Relaxed structures: P63mc AlN(10-10) on Pn-3m Cu2O(111)

2 cells of AlN(10-10) on 1 of Cu2O(111), with [1-21-3] along [10-1]; the film is strained by +4.4% and −3.3% in the plane and +0.1% along its normal. The learned potential PET-MAD placed the film on the substrate, for up to three pairs of terminations. DFT then relaxed up to 6 Å on each side of the interface, with the rest of the substrate held and the rest of the film rigid, and the same atoms of each slab alone.

The interface (28 Al, 36 Cu, 28 N and 18 O atoms), relaxed in r2SCAN+rVV10:
110
Lattice="5.996 0 0 -2.998 5.1927 0 0 0 53.76" pbc="T T F"
O 2.999 1.243 7.321
Cu 1.519 0.443 7.975
Cu 4.487 0.474 7.992
Cu 2.973 2.923 7.987
Cu 0.066 2.376 8.204
O 2.997 4.707 8.478
O -0.016 3.453 9.767
Cu 3.002 4.97 10.316
Cu -0.008 5.177 10.345
Cu -1.496 2.603 10.432
Cu 1.473 2.617 10.439
O 2.985 1.713 10.953
O 0 0 12.151
Cu 0 1.731 12.763
Cu 2.998 1.731 12.763
Cu -1.499 4.327 12.763
Cu 1.499 4.327 12.763
O 0 3.462 13.375
O 2.998 1.731 14.599
Cu 1.499 0.865 15.211
Cu 4.497 0.865 15.211
Cu 0 3.462 15.211
Cu 2.998 3.462 15.211
O 0 0 15.823
O 0 3.462 17.047
Cu 0 0 17.659
Cu 2.998 0 17.659
Cu -1.499 2.596 17.659
Cu 1.499 2.596 17.659
O 2.998 1.731 18.271
O 0 0 19.494
Cu 0 1.731 20.106
Cu 2.998 1.731 20.106
Cu -1.499 4.327 20.106
Cu 1.499 4.327 20.106
O 0 3.462 20.718
O 2.998 1.731 21.942
Cu 1.499 0.865 22.554
Cu 4.497 0.865 22.554
Cu 0 3.462 22.554
Cu 2.998 3.462 22.554
O 0.001 0.001 23.09
O -0.001 3.47 24.398
Cu 2.961 5.18 24.899
Cu 4.469 2.59 25.015
Cu 3.014 0.014 25.071
Cu 1.511 2.616 25.071
O 2.991 1.736 25.768
O 2.899 5.153 26.7
Cu 0.019 1.721 27.129
Cu -1.514 4.373 27.128
Cu 1.425 4.302 27.565
Cu 3.141 1.828 27.658
O -0.197 3.365 27.926
N 3.542 2.063 29.499
Al -0.823 3.004 29.569
N 2.06 4.669 29.564
Al 0.627 0.38 29.664
Al 3.712 0.427 30.371
N 0.539 2.059 30.43
Al 2.21 3.028 30.37
N -0.961 4.657 30.43
N 4.267 0.759 32.184
Al -0.057 1.718 32.214
N 2.776 3.342 32.184
Al -1.554 4.311 32.214
N 1.27 0.751 33.118
Al 2.949 1.72 33.1
N -0.223 3.351 33.115
Al 1.456 4.321 33.093
Al 0.698 0.421 34.887
N 3.52 2.051 34.879
Al -0.801 3.017 34.887
N 2.021 4.647 34.879
Al 3.696 0.421 35.796
N 0.522 2.05 35.804
Al 2.197 3.017 35.796
N -0.977 4.647 35.804
N 4.27 0.752 37.566
Al -0.051 1.719 37.575
N 2.771 3.349 37.566
Al -1.55 4.315 37.575
N 1.272 0.752 38.492
Al 2.947 1.719 38.483
N -0.227 3.349 38.492
Al 1.448 4.316 38.483
Al 0.698 0.421 40.263
N 3.52 2.051 40.254
Al -0.801 3.017 40.263
N 2.021 4.647 40.254
Al 3.696 0.421 41.171
N 0.522 2.05 41.179
Al 2.197 3.017 41.171
N -0.977 4.647 41.179
N 4.276 0.756 42.948
N 2.777 3.352 42.948
Al -0.04 1.725 42.957
Al -1.539 4.321 42.957
Al 2.932 1.71 43.816
Al 1.433 4.307 43.816
N 1.275 0.753 43.855
N -0.224 3.349 43.855
Al 0.732 0.44 45.716
N 3.551 2.067 45.658
Al -0.767 3.037 45.716
N 2.052 4.663 45.658
Al 3.576 0.352 46.293
Al 2.077 2.948 46.293
N 0.564 2.073 46.483
N -0.935 4.669 46.483

The strained slab of P63mc AlN(10-10) alone (28 Al and 28 N atoms), relaxed in r2SCAN+rVV10:
56
Lattice="5.996 0 0 -2.998 5.1927 0 0 0 30.24" pbc="T T F"
N 3.571 2.083 6.649
N 2.072 4.679 6.649
Al 0.587 0.36 6.851
Al -0.913 2.956 6.851
Al 3.742 0.451 7.42
Al 2.243 3.047 7.42
N 0.562 2.077 7.489
N -0.937 4.673 7.49
N 4.282 0.763 9.284
Al -0.053 1.722 9.322
N 2.783 3.36 9.285
Al -1.552 4.319 9.322
N 1.286 0.765 10.202
Al 2.97 1.737 10.184
N -0.213 3.361 10.202
Al 1.471 4.333 10.184
Al 0.708 0.432 11.979
N 3.53 2.061 11.971
Al -0.791 3.028 11.979
N 2.031 4.658 11.971
Al 3.706 0.432 12.888
N 0.532 2.061 12.896
Al 2.207 3.028 12.888
N -0.967 4.658 12.896
N 4.28 0.763 14.658
Al -0.041 1.73 14.667
N 2.781 3.36 14.658
Al -1.54 4.326 14.667
N 1.282 0.763 15.584
Al 2.957 1.73 15.576
N -0.217 3.359 15.584
Al 1.458 4.326 15.576
N 3.53 2.061 17.346
N 2.031 4.658 17.346
Al 0.708 0.432 17.355
Al -0.791 3.028 17.355
Al 3.706 0.432 18.263
N 0.532 2.061 18.271
Al 2.207 3.028 18.263
N -0.967 4.658 18.271
N 4.286 0.766 20.04
Al -0.03 1.736 20.049
N 2.788 3.363 20.04
Al -1.529 4.332 20.049
N 1.285 0.764 20.947
Al 2.942 1.721 20.908
N -0.214 3.36 20.947
Al 1.443 4.317 20.908
Al 0.742 0.451 22.808
N 3.561 2.078 22.75
Al -0.757 3.047 22.808
N 2.062 4.674 22.75
Al 3.587 0.362 23.384
Al 2.087 2.959 23.384
N 0.574 2.084 23.575
N -0.925 4.68 23.575
